Relaxed point defects in MgHg2Se2S (Cmc21)

Each is one defect in a periodic cell, named by the atoms that it adds and removes. Nearby atoms may have rearranged, and its site needn't be the most stable one. Unless it was free, the lattice is the bulk crystal's, which may come from another functional.

One interstitial C atom (CHg24Mg12S12Se24, net moment 1.8 μB), relaxed in r2SCAN with the lattice free:
73
Lattice="-12.8149 -0.0638 -0.0298 0.0326 0.0072 13.9559 -19.1182 10.9404 20.8949" pbc="T T T"
S -12.757 1.061 2.442
Se -8.438 1.254 2.539
Se -4.335 1.272 2.535
S -6.417 2.537 5.932
Se -14.907 2.163 5.978
Se -10.79 2.569 6.07
Hg -4.452 1.152 6.823
Hg -8.573 1.349 6.81
Mg -12.737 1.098 6.927
S -12.731 1.046 9.385
S -19.14 4.691 9.387
Se -8.372 1.219 9.501
Se -4.321 1.252 9.503
Se -14.778 4.859 9.515
Se -10.622 4.871 9.628
Hg -14.832 2.259 10.26
Hg -10.667 2.27 10.322
Mg -6.354 2.536 10.457
Se -14.772 2.31 12.94
S -6.36 2.563 12.911
Se -17.156 6.045 12.944
S -12.764 6.198 12.868
Se -10.695 2.376 13
Se -21.177 6.033 12.997
Hg -14.869 4.879 13.57
Hg -10.66 4.95 13.73
Hg -8.421 1.245 13.806
Hg -4.276 1.352 13.809
Mg -12.72 1.081 13.942
Mg -19.158 4.715 13.92
Se -14.859 4.813 16.276
S -25.491 8.39 16.283
S -19.148 4.698 16.371
Se -10.646 4.88 16.428
Se -17.036 8.524 16.486
Se -21.124 8.551 16.478
Mg -12.782 6.135 16.989
Hg -14.81 2.333 17.249
Hg -17.053 5.945 17.248
Hg -21.219 5.99 17.233
Hg -10.687 2.347 17.376
Mg -6.359 2.539 17.43
S -13.509 5.932 19.353
Se -21.152 6.029 19.921
Se -17.224 6.048 19.934
Se -27.44 9.629 19.939
Se -23.359 9.739 19.941
S -19.005 9.862 19.863
C -12.285 6.52 20.275
Hg -21.068 8.574 20.701
Hg -16.906 8.604 20.761
Hg -15.301 4.551 20.916
Mg -19.197 4.699 20.893
Hg -10.656 5.237 20.951
Mg -25.333 8.469 20.98
S -25.478 8.399 23.413
Se -21.097 8.545 23.409
Se -17.014 8.559 23.439
Hg -17.062 6.008 24.215
Hg -23.373 9.669 24.218
Hg -21.129 6.025 24.277
Hg -27.573 9.653 24.251
Mg -12.664 6.197 24.36
Mg -19.07 9.831 24.374
S -19.043 9.869 26.833
Se -23.421 9.589 26.901
Se -27.559 9.713 26.928
Mg -25.517 8.389 27.786
Hg -21.081 8.602 27.757
Hg -16.981 8.587 27.757
Hg -27.543 9.603 31.204
Hg -23.406 9.633 31.224
Mg -19.036 9.836 31.366
